Relaxed structures from a DFT study of the fcc Cu(111) / 12 H atoms per nm² / fcc Cu(111) junction

They can include metastable forms and reference structures, such as a clean host or a free molecule. Learned potentials proposed many of the starting structures, and made any amorphous part.

The stack (Cu120H8), relaxed in r2SCAN under constraints:
128
Lattice="8.7588 0 0 -4.3794 7.5854 0 0 0 32" pbc="T T F"
Cu 2.92 0 6.5
Cu 7.299 0 6.5
Cu 0.73 1.264 6.5
Cu 5.109 1.264 6.5
Cu -1.46 2.528 6.5
Cu 2.92 2.528 6.5
Cu 0.73 3.793 6.5
Cu 5.109 3.793 6.5
Cu -1.46 5.057 6.5
Cu 2.92 5.057 6.5
Cu -3.65 6.321 6.5
Cu 0.73 6.321 6.5
Cu 1.46 0 8.564
Cu 5.839 0 8.564
Cu -0.73 1.264 8.564
Cu 3.65 1.264 8.564
Cu 1.46 2.528 8.564
Cu 5.839 2.528 8.564
Cu -0.73 3.793 8.564
Cu 3.65 3.793 8.564
Cu -2.92 5.057 8.564
Cu 1.46 5.057 8.564
Cu -0.73 6.321 8.564
Cu 3.65 6.321 8.564
Cu 4.384 0.005 10.631
Cu 2.194 1.26 10.622
Cu 6.572 1.268 10.629
Cu 0.002 2.526 10.623
Cu 4.387 2.528 10.624
Cu -2.18 3.795 10.63
Cu 2.194 3.791 10.611
Cu 0.003 5.059 10.625
Cu 4.386 5.056 10.614
Cu -2.181 6.321 10.629
Cu 2.193 6.322 10.614
Cu -4.376 7.582 10.617
Cu 2.932 0.003 12.707
Cu 0.732 1.251 12.682
Cu 5.117 1.277 12.71
Cu -1.449 2.533 12.706
Cu 2.927 2.524 12.675
Cu 0.736 3.788 12.674
Cu 5.124 3.798 12.684
Cu -1.439 5.062 12.712
Cu 2.927 5.054 12.665
Cu -3.639 6.316 12.681
Cu 0.74 6.328 12.684
Cu 2.924 7.584 12.681
Cu 1.452 2.505 14.726
Cu 3.655 3.781 14.725
Cu 1.456 5.052 14.724
Cu 3.649 6.31 14.727
Cu 5.825 0.038 14.774
Cu 3.664 1.252 14.793
Cu 8.007 1.276 14.77
Cu 5.864 2.532 14.797
Cu -0.737 3.794 14.795
Cu -2.87 5.057 14.774
Cu -0.73 6.339 14.801
Cu -2.89 7.565 14.768
H 7.291 0.016 15.894
H 0.734 1.259 15.896
H 2.936 2.501 15.898
H 0.709 3.793 15.9
H 5.144 3.763 15.895
H 2.923 5.05 15.895
H -3.621 6.31 15.892
H 0.704 6.34 15.897
Cu 2.22 1.24 17.022
Cu 6.563 1.264 16.999
Cu -0.022 2.536 17.024
Cu 4.402 2.478 17.018
Cu 6.577 3.762 16.991
Cu -0.042 5.044 17.018
Cu -2.174 6.308 16.997
Cu -0.017 7.57 16.995
Cu 0.015 0.011 17.065
Cu 2.198 3.791 17.065
Cu 4.391 5.049 17.069
Cu 2.192 6.32 17.068
Cu 5.11 1.24 19.082
Cu 0.736 1.265 19.11
Cu 2.923 2.518 19.111
Cu 7.295 2.514 19.085
Cu 0.728 3.786 19.111
Cu 5.107 3.774 19.108
Cu -1.473 5.04 19.08
Cu 2.921 5.048 19.127
Cu 0.723 6.304 19.108
Cu 5.111 6.314 19.118
Cu -1.462 7.57 19.085
Cu 2.92 7.578 19.117
Cu 3.655 1.25 21.163
Cu -0.725 1.257 21.17
Cu 1.465 2.52 21.175
Cu 5.843 2.512 21.161
Cu -0.73 3.782 21.163
Cu 3.655 3.781 21.178
Cu 1.462 5.047 21.178
Cu 5.845 5.044 21.167
Cu -0.731 6.308 21.162
Cu 3.654 6.312 21.181
Cu -2.913 7.577 21.169
Cu 1.461 7.575 21.168
Cu 2.199 1.254 23.228
Cu 6.578 1.254 23.228
Cu 0.009 2.518 23.228
Cu 4.389 2.518 23.228
Cu -2.181 3.783 23.228
Cu 2.199 3.783 23.228
Cu 0.009 5.047 23.228
Cu 4.389 5.047 23.228
Cu -2.181 6.311 23.228
Cu 2.199 6.311 23.228
Cu -4.37 7.575 23.228
Cu 0.009 7.575 23.228
Cu 0.739 1.254 25.292
Cu 5.118 1.254 25.292
Cu -1.451 2.518 25.292
Cu 2.929 2.518 25.292
Cu 0.739 3.783 25.292
Cu 5.118 3.783 25.292
Cu -1.451 5.047 25.292
Cu 2.929 5.047 25.292
Cu -3.64 6.311 25.292
Cu 0.739 6.311 25.292
Cu -1.451 7.575 25.292
Cu 2.929 7.575 25.292

The stack (Cu120H8), relaxed in r2SCAN under constraints:
128
Lattice="8.7588 0 0 -4.3794 7.5854 0 0 0 32" pbc="T T F"
Cu 2.92 0 6.5
Cu 7.299 0 6.5
Cu 0.73 1.264 6.5
Cu 5.109 1.264 6.5
Cu -1.46 2.528 6.5
Cu 2.92 2.528 6.5
Cu 0.73 3.793 6.5
Cu 5.109 3.793 6.5
Cu -1.46 5.057 6.5
Cu 2.92 5.057 6.5
Cu -3.65 6.321 6.5
Cu 0.73 6.321 6.5
Cu 1.46 0 8.564
Cu 5.839 0 8.564
Cu -0.73 1.264 8.564
Cu 3.65 1.264 8.564
Cu 1.46 2.528 8.564
Cu 5.839 2.528 8.564
Cu -0.73 3.793 8.564
Cu 3.65 3.793 8.564
Cu -2.92 5.057 8.564
Cu 1.46 5.057 8.564
Cu -0.73 6.321 8.564
Cu 3.65 6.321 8.564
Cu 2.196 1.262 10.618
Cu 6.572 1.265 10.623
Cu 0.006 2.531 10.62
Cu 4.385 2.526 10.62
Cu -2.184 3.795 10.618
Cu 2.193 3.791 10.622
Cu 0.007 5.058 10.629
Cu 4.384 5.058 10.62
Cu -2.187 6.321 10.624
Cu 2.192 6.321 10.626
Cu -4.375 7.584 10.62
Cu 0.007 7.584 10.629
Cu 0.744 1.264 12.678
Cu 5.122 1.263 12.7
Cu -1.451 2.537 12.68
Cu 2.928 2.52 12.68
Cu 0.743 3.794 12.7
Cu 5.123 3.793 12.678
Cu -1.454 5.059 12.688
Cu 2.924 5.058 12.682
Cu -3.645 6.321 12.695
Cu 0.742 6.321 12.708
Cu -1.454 7.583 12.688
Cu 2.924 7.585 12.682
Cu -0.725 1.271 14.726
Cu 3.654 3.786 14.726
Cu 5.827 -0.001 14.794
Cu 3.684 1.25 14.766
Cu 1.459 2.544 14.76
Cu 5.838 2.512 14.761
Cu -0.695 3.806 14.766
Cu -2.93 5.079 14.765
Cu 1.447 5.057 14.794
Cu -0.698 6.321 14.773
Cu 3.663 6.321 14.76
Cu -2.93 7.563 14.765
H 0.731 1.267 15.891
H -1.458 2.529 15.891
H 2.921 2.529 15.891
H 5.11 3.791 15.891
H -1.44 5.066 15.888
H 2.902 5.067 15.894
H -1.44 7.577 15.888
H 2.902 7.577 15.894
Cu 4.395 0 16.988
Cu 6.537 1.251 17.016
Cu 0.004 2.545 17.022
Cu 4.383 2.513 17.022
Cu 2.158 3.807 17.016
Cu 0.015 5.058 16.988
Cu 4.393 5.08 17.017
Cu -2.2 6.322 17.022
Cu 2.16 6.322 17.009
Cu -4.366 7.564 17.017
Cu 2.188 1.272 17.056
Cu 6.567 3.787 17.056
Cu 2.918 0.001 19.101
Cu 7.296 -0.001 19.094
Cu 0.719 1.265 19.104
Cu 5.099 1.264 19.082
Cu 2.914 2.538 19.102
Cu 7.293 2.521 19.102
Cu 0.72 3.796 19.082
Cu 5.098 3.794 19.104
Cu -1.461 5.059 19.101
Cu 2.916 5.06 19.094
Cu -3.651 6.323 19.087
Cu 0.72 6.323 19.074
Cu 1.458 0.001 21.162
Cu 5.836 0.001 21.153
Cu 3.65 1.268 21.16
Cu 8.026 1.264 21.164
Cu 1.457 2.533 21.162
Cu 5.837 2.528 21.162
Cu -0.73 3.793 21.16
Cu 3.647 3.797 21.164
Cu -2.921 5.06 21.162
Cu 1.457 5.06 21.153
Cu -0.728 6.323 21.157
Cu 3.65 6.323 21.158
Cu 0.004 0.003 23.218
Cu 4.384 0.003 23.218
Cu 2.194 1.267 23.218
Cu 6.573 1.267 23.218
Cu 0.004 2.531 23.218
Cu 4.384 2.531 23.218
Cu -2.186 3.796 23.218
Cu 2.194 3.796 23.218
Cu 0.004 5.06 23.218
Cu 4.384 5.06 23.218
Cu -2.186 6.324 23.218
Cu 2.194 6.324 23.218
Cu 2.924 0.003 25.282
Cu 7.303 0.003 25.282
Cu 0.734 1.267 25.282
Cu 5.113 1.267 25.282
Cu -1.456 2.531 25.282
Cu 2.924 2.531 25.282
Cu 0.734 3.796 25.282
Cu 5.113 3.796 25.282
Cu -1.456 5.06 25.282
Cu 2.924 5.06 25.282
Cu -3.645 6.324 25.282
Cu 0.734 6.324 25.282

The stack (Cu120H8), relaxed in r2SCAN under constraints:
128
Lattice="8.7588 0 0 -4.3794 7.5854 0 0 0 32" pbc="T T F"
Cu 2.92 0 6.5
Cu 7.299 0 6.5
Cu 0.73 1.264 6.5
Cu 5.109 1.264 6.5
Cu -1.46 2.528 6.5
Cu 2.92 2.528 6.5
Cu 0.73 3.793 6.5
Cu 5.109 3.793 6.5
Cu -1.46 5.057 6.5
Cu 2.92 5.057 6.5
Cu -3.65 6.321 6.5
Cu 0.73 6.321 6.5
Cu 1.46 0 8.564
Cu 5.839 0 8.564
Cu -0.73 1.264 8.564
Cu 3.65 1.264 8.564
Cu 1.46 2.528 8.564
Cu 5.839 2.528 8.564
Cu -0.73 3.793 8.564
Cu 3.65 3.793 8.564
Cu -2.92 5.057 8.564
Cu 1.46 5.057 8.564
Cu -0.73 6.321 8.564
Cu 3.65 6.321 8.564
Cu 0.003 0.005 10.615
Cu 2.195 1.264 10.616
Cu 6.571 1.265 10.626
Cu 0.007 2.534 10.626
Cu 4.386 2.524 10.626
Cu -2.184 3.795 10.62
Cu 2.198 3.794 10.627
Cu 0.007 5.055 10.63
Cu 4.382 5.059 10.623
Cu -2.186 6.321 10.619
Cu 2.196 6.321 10.625
Cu 0.007 7.584 10.62
Cu 2.932 0.003 12.679
Cu 7.313 0 12.689
Cu 0.742 1.269 12.685
Cu 5.114 1.257 12.703
Cu -1.434 2.506 12.687
Cu 2.926 2.522 12.691
Cu 0.749 3.799 12.704
Cu 5.085 3.793 12.678
Cu -1.435 5.086 12.69
Cu 2.923 5.06 12.706
Cu -3.649 6.331 12.676
Cu 0.747 6.323 12.694
H -2.165 3.775 13.74
Cu -2.904 7.58 14.726
Cu 5.859 0.03 14.771
Cu -0.725 1.288 14.782
Cu 3.679 1.267 14.765
Cu 5.845 2.496 14.833
Cu 1.435 2.557 14.775
Cu 3.611 3.804 14.783
Cu 1.46 5.047 14.799
Cu -2.91 5.076 14.799
Cu -0.711 6.318 14.776
Cu 3.642 6.295 14.765
Cu -0.708 3.806 14.854
H 7.303 0.006 15.897
H 0.721 1.288 15.898
H 2.905 2.542 15.892
H 5.111 3.78 15.915
H -3.643 6.32 15.915
H 0.739 6.319 15.897
H -1.439 7.576 15.895
Cu 4.389 0.007 17.029
Cu 6.563 1.27 17.002
Cu -0.007 2.546 16.994
Cu 4.412 2.513 17.024
Cu -2.148 3.776 16.999
Cu 2.194 3.81 16.998
Cu 0 5.019 16.983
Cu 4.377 5.058 17.029
Cu -2.165 6.294 17.029
Cu 2.195 6.29 17.016
Cu 8.757 0.001 17.067
Cu 2.2 1.274 17.06
Cu 0.733 1.265 19.108
Cu 5.115 1.257 19.084
Cu 2.93 2.53 19.103
Cu 7.306 2.515 19.081
Cu 0.74 3.785 19.076
Cu 5.121 3.79 19.101
Cu -1.45 5.048 19.08
Cu 2.927 5.05 19.082
Cu -3.64 6.316 19.109
Cu 0.729 6.31 19.093
Cu -1.458 7.58 19.108
Cu 2.915 7.577 19.103
Cu -0.719 3.786 21.15
Cu -0.722 1.259 21.162
Cu 3.663 1.26 21.163
Cu 1.47 2.526 21.161
Cu 5.851 2.521 21.155
Cu 3.661 3.791 21.16
Cu -2.905 5.051 21.161
Cu 1.471 5.05 21.154
Cu -0.721 6.313 21.16
Cu 3.658 6.314 21.162
Cu -2.91 7.582 21.169
Cu 1.466 7.579 21.16
Cu 2.206 1.259 23.218
Cu 6.585 1.259 23.218
Cu 0.016 2.524 23.218
Cu 4.396 2.524 23.218
Cu -2.173 3.788 23.218
Cu 2.206 3.788 23.218
Cu 0.016 5.052 23.218
Cu 4.396 5.052 23.218
Cu -2.173 6.316 23.218
Cu 2.206 6.316 23.218
Cu -4.363 7.58 23.218
Cu 0.016 7.58 23.218
Cu 0.746 1.259 25.282
Cu 5.126 1.259 25.282
Cu -1.444 2.524 25.282
Cu 2.936 2.524 25.282
Cu 0.746 3.788 25.282
Cu 5.126 3.788 25.282
Cu -1.444 5.052 25.282
Cu 2.936 5.052 25.282
Cu -3.633 6.316 25.282
Cu 0.746 6.316 25.282
Cu -1.444 7.58 25.282
Cu 2.936 7.58 25.282

The stack (Cu120H8), relaxed in r2SCAN under constraints:
128
Lattice="8.7588 0 0 -4.3794 7.5854 0 0 0 32" pbc="T T F"
Cu 2.92 0 6.5
Cu 7.299 0 6.5
Cu 0.73 1.264 6.5
Cu 5.109 1.264 6.5
Cu -1.46 2.528 6.5
Cu 2.92 2.528 6.5
Cu 0.73 3.793 6.5
Cu 5.109 3.793 6.5
Cu -1.46 5.057 6.5
Cu 2.92 5.057 6.5
Cu -3.65 6.321 6.5
Cu 0.73 6.321 6.5
Cu 1.46 0 8.564
Cu 5.839 0 8.564
Cu -0.73 1.264 8.564
Cu 3.65 1.264 8.564
Cu 1.46 2.528 8.564
Cu 5.839 2.528 8.564
Cu -0.73 3.793 8.564
Cu 3.65 3.793 8.564
Cu -2.92 5.057 8.564
Cu 1.46 5.057 8.564
Cu -0.73 6.321 8.564
Cu 3.65 6.321 8.564
Cu 4.393 0.004 10.619
Cu 2.195 1.262 10.614
Cu 6.574 1.269 10.629
Cu -0.003 2.53 10.621
Cu 4.386 2.529 10.631
Cu -2.188 3.797 10.636
Cu 2.19 3.79 10.62
Cu 0 5.059 10.625
Cu 4.379 5.052 10.628
Cu -2.181 6.322 10.622
Cu 2.196 6.314 10.622
Cu -4.374 7.583 10.606
Cu 2.951 0.007 12.675
Cu 0.748 1.287 12.663
Cu 5.127 1.275 12.712
Cu -1.459 2.544 12.707
Cu 2.929 2.524 12.685
Cu 0.723 3.797 12.687
Cu 5.113 3.79 12.718
Cu 2.917 5.033 12.701
Cu -1.452 5.064 12.714
Cu -3.623 6.289 12.67
Cu 0.741 6.32 12.688
Cu 2.9 7.579 12.669
H 4.366 7.556 13.702
Cu 1.456 2.547 14.739
Cu 5.837 0.025 14.78
Cu 3.69 1.284 14.767
Cu 7.999 1.313 14.797
Cu 5.852 2.538 14.83
Cu -0.761 3.802 14.808
Cu 3.671 3.793 14.797
Cu 5.861 5.013 14.819
Cu 1.473 5.06 14.766
Cu 3.64 6.248 14.802
Cu -0.728 6.314 14.765
Cu -2.872 7.58 14.757
H 7.285 0.011 15.914
H 0.731 1.281 15.913
H 2.954 2.552 15.899
H 0.729 3.807 15.894
H 0.727 6.337 15.895
H 5.131 6.273 15.916
H -1.422 7.58 15.91
Cu 4.39 0.007 17.035
Cu 6.551 1.299 16.991
Cu -0.01 2.538 17.03
Cu 4.42 2.54 16.981
Cu 2.237 3.82 17.021
Cu 6.576 3.777 16.965
Cu -0.01 5.04 17.021
Cu 4.392 5.045 16.999
Cu -2.173 6.28 17.026
Cu 2.205 6.314 17.028
Cu -0.001 0.012 17.07
Cu 2.21 1.265 17.066
Cu 7.296 0.009 19.107
Cu 0.739 1.271 19.116
Cu 5.113 1.266 19.077
Cu -1.453 2.529 19.08
Cu 2.935 2.532 19.104
Cu 0.748 3.792 19.1
Cu 5.12 3.796 19.073
Cu -1.452 5.048 19.081
Cu 2.935 5.065 19.085
Cu -3.642 6.325 19.108
Cu 0.736 6.317 19.102
Cu -1.456 7.578 19.11
Cu 5.851 2.53 21.148
Cu 1.472 0.001 21.172
Cu 5.847 0.004 21.162
Cu -0.719 1.269 21.166
Cu 3.665 1.265 21.162
Cu 1.476 2.531 21.168
Cu -0.717 3.793 21.155
Cu 3.665 3.798 21.156
Cu -2.906 5.055 21.154
Cu 1.476 5.059 21.161
Cu -0.719 6.317 21.163
Cu 3.66 6.325 21.164
Cu 0.018 0.003 23.219
Cu 4.397 0.003 23.219
Cu 2.207 1.267 23.219
Cu 6.587 1.267 23.219
Cu 0.018 2.531 23.219
Cu 4.397 2.531 23.219
Cu -2.172 3.795 23.219
Cu 2.207 3.795 23.219
Cu 0.018 5.059 23.219
Cu 4.397 5.059 23.219
Cu -2.172 6.324 23.219
Cu 2.207 6.324 23.219
Cu 2.937 0.003 25.283
Cu 7.317 0.003 25.283
Cu 0.748 1.267 25.283
Cu 5.127 1.267 25.283
Cu -1.442 2.531 25.283
Cu 2.937 2.531 25.283
Cu 0.748 3.795 25.283
Cu 5.127 3.795 25.283
Cu -1.442 5.059 25.283
Cu 2.937 5.059 25.283
Cu -3.632 6.324 25.283
Cu 0.748 6.324 25.283

The stack (Cu120H8), relaxed in r2SCAN under constraints:
128
Lattice="8.7588 0 0 -4.3794 7.5854 0 0 0 32" pbc="T T F"
Cu 2.92 0 6.5
Cu 7.299 0 6.5
Cu 0.73 1.264 6.5
Cu 5.109 1.264 6.5
Cu -1.46 2.528 6.5
Cu 2.92 2.528 6.5
Cu 0.73 3.793 6.5
Cu 5.109 3.793 6.5
Cu -1.46 5.057 6.5
Cu 2.92 5.057 6.5
Cu -3.65 6.321 6.5
Cu 0.73 6.321 6.5
Cu 1.46 0 8.564
Cu 5.839 0 8.564
Cu -0.73 1.264 8.564
Cu 3.65 1.264 8.564
Cu 1.46 2.528 8.564
Cu 5.839 2.528 8.564
Cu -0.73 3.793 8.564
Cu 3.65 3.793 8.564
Cu -2.92 5.057 8.564
Cu 1.46 5.057 8.564
Cu -0.73 6.321 8.564
Cu 3.65 6.321 8.564
Cu 0.01 -0.001 10.613
Cu 4.391 0.002 10.611
Cu 2.195 1.262 10.619
Cu 6.578 1.27 10.621
Cu 0 2.527 10.63
Cu 4.385 2.532 10.622
Cu -2.187 3.795 10.634
Cu 2.19 3.793 10.621
Cu 0 5.056 10.624
Cu 4.38 5.054 10.63
Cu -2.181 6.319 10.624
Cu 2.197 6.316 10.619
Cu 2.948 -0.001 12.674
Cu 0.758 1.292 12.689
Cu 5.123 1.275 12.68
Cu -1.457 2.537 12.71
Cu 2.927 2.534 12.682
Cu 0.728 3.798 12.695
Cu 5.111 3.791 12.715
Cu 2.917 5.043 12.701
Cu -1.451 5.055 12.715
Cu -3.619 6.29 12.678
Cu 0.736 6.32 12.679
Cu 2.907 7.583 12.665
H -4.375 7.578 13.718
Cu 5.845 0.01 14.734
Cu 3.655 1.286 14.726
Cu 1.495 0.017 14.795
Cu -0.716 1.307 14.825
Cu 1.451 2.538 14.779
Cu 5.859 2.552 14.799
Cu -0.754 3.784 14.815
Cu 3.662 3.814 14.792
Cu 5.862 5.013 14.821
Cu 1.47 5.069 14.765
Cu -0.737 6.3 14.763
Cu 3.642 6.264 14.805
H 2.933 0 15.909
H 7.313 0.016 15.911
H 5.126 1.303 15.893
H 2.93 2.558 15.896
H 0.726 3.802 15.894
H -3.626 6.3 15.915
H 0.731 6.323 15.894
Cu 0.004 0.042 17.033
Cu 2.174 1.278 17.028
Cu 6.593 1.315 17.017
Cu 0.001 2.539 16.996
Cu 4.42 2.57 17.013
Cu -2.171 3.813 16.974
Cu 2.234 3.818 17.017
Cu -0.006 5.06 17.021
Cu 4.394 5.053 16.997
Cu -2.181 6.313 17.025
Cu 2.211 6.311 17.027
Cu 4.387 0.005 17.064
Cu 2.923 0.015 19.107
Cu 7.299 0.017 19.102
Cu 0.736 1.286 19.085
Cu 5.121 1.28 19.1
Cu 2.936 2.539 19.097
Cu -1.448 2.551 19.079
Cu 0.747 3.807 19.093
Cu 5.126 3.812 19.078
Cu -1.45 5.072 19.08
Cu 2.937 5.072 19.082
Cu -3.646 6.34 19.099
Cu 0.741 6.332 19.107
Cu 1.472 0.018 21.162
Cu 5.852 0.016 21.167
Cu -0.714 1.283 21.156
Cu 3.665 1.279 21.165
Cu 1.476 2.543 21.157
Cu 5.855 2.547 21.154
Cu -0.715 3.809 21.151
Cu 3.666 3.81 21.154
Cu -2.904 5.072 21.152
Cu 1.479 5.072 21.159
Cu -0.717 6.335 21.162
Cu 3.662 6.337 21.159
Cu 0.021 0.016 23.216
Cu 4.401 0.016 23.216
Cu 2.211 1.28 23.216
Cu 6.59 1.28 23.216
Cu 0.021 2.544 23.216
Cu 4.401 2.544 23.216
Cu -2.168 3.808 23.216
Cu 2.211 3.808 23.216
Cu 0.021 5.073 23.216
Cu 4.401 5.073 23.216
Cu -2.168 6.337 23.216
Cu 2.211 6.337 23.216
Cu 2.941 0.016 25.28
Cu 7.32 0.016 25.28
Cu 0.751 1.28 25.28
Cu 5.131 1.28 25.28
Cu -1.439 2.544 25.28
Cu 2.941 2.544 25.28
Cu 0.751 3.808 25.28
Cu 5.131 3.808 25.28
Cu -1.439 5.073 25.28
Cu 2.941 5.073 25.28
Cu -3.628 6.337 25.28
Cu 0.751 6.337 25.28

The stack (Cu119H8), relaxed in r2SCAN under constraints:
127
Lattice="8.7588 0 0 -4.3794 7.5854 0 0 0 32" pbc="T T F"
Cu 2.92 0 6.5
Cu 7.299 0 6.5
Cu 0.73 1.264 6.5
Cu 5.109 1.264 6.5
Cu -1.46 2.528 6.5
Cu 2.92 2.528 6.5
Cu 0.73 3.793 6.5
Cu 5.109 3.793 6.5
Cu -1.46 5.057 6.5
Cu 2.92 5.057 6.5
Cu -3.65 6.321 6.5
Cu 0.73 6.321 6.5
Cu 1.46 0 8.564
Cu 5.839 0 8.564
Cu -0.73 1.264 8.564
Cu 3.65 1.264 8.564
Cu 1.46 2.528 8.564
Cu 5.839 2.528 8.564
Cu -0.73 3.793 8.564
Cu 3.65 3.793 8.564
Cu -2.92 5.057 8.564
Cu 1.46 5.057 8.564
Cu -0.73 6.321 8.564
Cu 3.65 6.321 8.564
Cu 0.009 0.006 10.629
Cu 2.2 1.267 10.629
Cu 6.574 1.261 10.614
Cu 0.011 2.526 10.619
Cu 4.388 2.532 10.635
Cu -2.188 3.795 10.616
Cu 2.2 3.793 10.628
Cu 0.005 5.053 10.608
Cu 4.384 5.06 10.625
Cu -2.183 6.326 10.618
Cu 2.197 6.319 10.625
Cu 0.007 7.583 10.626
Cu 2.928 0.005 12.698
Cu 0.75 1.277 12.702
Cu 5.084 1.257 12.688
Cu 2.933 2.537 12.713
Cu -1.441 2.55 12.661
Cu 0.745 3.795 12.681
Cu 5.119 3.807 12.7
Cu -1.448 5.063 12.669
Cu 2.936 5.054 12.705
Cu -3.628 6.33 12.69
Cu 0.734 6.299 12.677
Cu 2.945 7.556 12.686
H 6.551 1.241 13.756
Cu -0.714 3.813 14.731
Cu 1.475 0.049 14.781
Cu -0.698 1.239 14.808
Cu 3.629 1.274 14.816
Cu 1.477 2.537 14.786
Cu 5.786 2.533 14.809
Cu 3.674 3.786 14.799
Cu -2.903 5.046 14.755
Cu 1.503 5.051 14.776
Cu -0.729 6.348 14.751
Cu 3.659 6.302 14.783
Cu 1.458 7.553 14.81
H -1.451 5.085 15.831
H -1.454 2.543 15.873
H 0.773 3.808 15.853
H 0.751 6.325 15.86
H 5.083 6.33 15.866
Cu 0.002 0.009 16.945
Cu 4.388 0.029 16.914
Cu 2.202 1.271 16.911
Cu 0.051 2.51 16.944
Cu 4.367 2.525 16.917
Cu 2.209 3.803 16.923
Cu 6.529 3.793 16.943
Cu 4.35 5.028 16.943
Cu -2.176 6.332 16.93
Cu 2.203 6.32 16.935
Cu 6.567 1.241 16.951
H -0.701 3.789 17.999
H -0.686 6.324 17.984
Cu 2.927 0.012 19.016
Cu 7.303 0.001 19.012
Cu 0.751 1.24 19.016
Cu 5.124 1.291 19.014
Cu -1.448 2.522 19.046
Cu 2.915 2.53 19.001
Cu 0.761 3.791 19.034
Cu 5.096 3.796 19.018
Cu -1.464 5.056 19.045
Cu 2.911 5.059 19.007
Cu 0.76 6.332 19.034
Cu 5.102 6.31 19.029
Cu 5.85 0.01 21.092
Cu -0.719 1.265 21.088
Cu 3.657 1.266 21.078
Cu 1.469 2.524 21.092
Cu 5.848 2.534 21.09
Cu -0.717 3.798 21.113
Cu 3.656 3.794 21.087
Cu -2.915 5.056 21.094
Cu 1.466 5.061 21.083
Cu -0.72 6.322 21.104
Cu 3.655 6.321 21.091
Cu -2.908 7.583 21.088
Cu 0.015 0.002 23.15
Cu 4.395 0.002 23.15
Cu 2.205 1.266 23.15
Cu 6.585 1.266 23.15
Cu 0.015 2.531 23.15
Cu 4.395 2.531 23.15
Cu -2.174 3.795 23.15
Cu 2.205 3.795 23.15
Cu 0.015 5.059 23.15
Cu 4.395 5.059 23.15
Cu -2.174 6.323 23.15
Cu 2.205 6.323 23.15
Cu 2.935 0.002 25.214
Cu 7.314 0.002 25.214
Cu 0.745 1.266 25.214
Cu 5.125 1.266 25.214
Cu -1.444 2.531 25.214
Cu 2.935 2.531 25.214
Cu 0.745 3.795 25.214
Cu 5.125 3.795 25.214
Cu -1.444 5.059 25.214
Cu 2.935 5.059 25.214
Cu -3.634 6.323 25.214
Cu 0.745 6.323 25.214

One of the parted halves (Cu60H2), relaxed in r2SCAN with the first 24 atoms held:
62
Lattice="8.7588 0 0 -4.3794 7.5854 0 0 0 32" pbc="T T F"
Cu 2.92 0 6.5
Cu 7.299 0 6.5
Cu 0.73 1.264 6.5
Cu 5.109 1.264 6.5
Cu -1.46 2.528 6.5
Cu 2.92 2.528 6.5
Cu 0.73 3.793 6.5
Cu 5.109 3.793 6.5
Cu -1.46 5.057 6.5
Cu 2.92 5.057 6.5
Cu -3.65 6.321 6.5
Cu 0.73 6.321 6.5
Cu 1.46 0 8.564
Cu 5.839 0 8.564
Cu -0.73 1.264 8.564
Cu 3.65 1.264 8.564
Cu 1.46 2.528 8.564
Cu 5.839 2.528 8.564
Cu -0.73 3.793 8.564
Cu 3.65 3.793 8.564
Cu -2.92 5.057 8.564
Cu 1.46 5.057 8.564
Cu -0.73 6.321 8.564
Cu 3.65 6.321 8.564
Cu 0 0.002 10.612
Cu 2.182 1.266 10.626
Cu 6.57 1.264 10.622
Cu 0.003 2.525 10.626
Cu 4.38 2.535 10.625
Cu 2.189 3.794 10.622
Cu 6.566 3.793 10.611
Cu 0.003 5.062 10.627
Cu 4.381 5.051 10.624
Cu -2.19 6.321 10.622
Cu 2.182 6.321 10.625
Cu 0.001 7.584 10.611
Cu 2.925 0.002 12.664
Cu 7.302 0 12.666
Cu 0.722 1.247 12.723
Cu 5.111 1.265 12.664
Cu -1.456 2.53 12.667
Cu 2.922 2.532 12.668
Cu 0.734 3.792 12.67
Cu 5.136 3.794 12.723
Cu -1.455 5.055 12.667
Cu 2.923 5.058 12.667
Cu -3.648 6.322 12.664
Cu 0.723 6.34 12.722
Cu 3.636 1.284 14.691
Cu 1.461 2.531 14.714
Cu -0.709 3.792 14.697
Cu 3.647 3.793 14.71
Cu 1.461 5.055 14.712
Cu 3.636 6.302 14.692
Cu 5.835 0.008 14.767
Cu 8.026 1.258 14.768
Cu 5.845 2.529 14.768
Cu -2.914 5.056 14.769
Cu -0.734 6.328 14.764
Cu -2.924 7.578 14.766
H 6.571 1.269 15.697
H -2.187 6.318 15.695

One of the parted halves (Cu59H6), relaxed in r2SCAN with the first 24 atoms held:
65
Lattice="8.7588 0 0 -4.3794 7.5854 0 0 0 32" pbc="T T F"
Cu 0.015 0.002 23.15
Cu 4.395 0.002 23.15
Cu 2.205 1.266 23.15
Cu 6.585 1.266 23.15
Cu 0.015 2.531 23.15
Cu 4.395 2.531 23.15
Cu -2.174 3.795 23.15
Cu 2.205 3.795 23.15
Cu 0.015 5.059 23.15
Cu 4.395 5.059 23.15
Cu -2.174 6.323 23.15
Cu 2.205 6.323 23.15
Cu 2.935 0.002 25.214
Cu 7.314 0.002 25.214
Cu 0.745 1.266 25.214
Cu 5.125 1.266 25.214
Cu -1.444 2.531 25.214
Cu 2.935 2.531 25.214
Cu 0.745 3.795 25.214
Cu 5.125 3.795 25.214
Cu -1.444 5.059 25.214
Cu 2.935 5.059 25.214
Cu -3.634 6.323 25.214
Cu 0.745 6.323 25.214
H -1.447 2.563 16.009
H 1.456 2.564 16.026
H -2.851 5.059 16.028
H 2.863 5.059 16.012
H -1.446 7.554 16.008
H 1.455 7.552 16.025
Cu 4.38 0.011 16.938
Cu 2.195 1.265 16.911
Cu 6.574 1.268 16.911
Cu 0.001 2.522 16.939
Cu 4.384 5.059 16.903
Cu 2.207 3.792 16.952
Cu 6.568 3.784 16.952
Cu -2.191 6.333 16.952
Cu 2.207 6.326 16.952
Cu 0.004 0.002 17.059
Cu 4.384 2.53 17.059
Cu 7.295 0.002 19.046
Cu 0.734 1.275 19.044
Cu 5.114 1.257 19.043
Cu -1.455 2.536 19.027
Cu 2.916 2.531 19.046
Cu 0.719 3.818 19.002
Cu 5.115 3.799 19.044
Cu -1.435 5.059 19.005
Cu 2.913 5.059 19.025
Cu -3.644 6.319 19.044
Cu 0.719 6.3 19.002
Cu -1.455 7.582 19.026
Cu 1.468 0.004 21.096
Cu -0.724 1.266 21.097
Cu 3.656 1.266 21.097
Cu 1.464 2.536 21.089
Cu 5.847 2.529 21.096
Cu -0.721 3.796 21.087
Cu 3.658 3.798 21.097
Cu -2.906 5.059 21.088
Cu 1.466 5.059 21.088
Cu -0.721 6.322 21.087
Cu 3.658 6.32 21.097
Cu 1.464 7.582 21.089
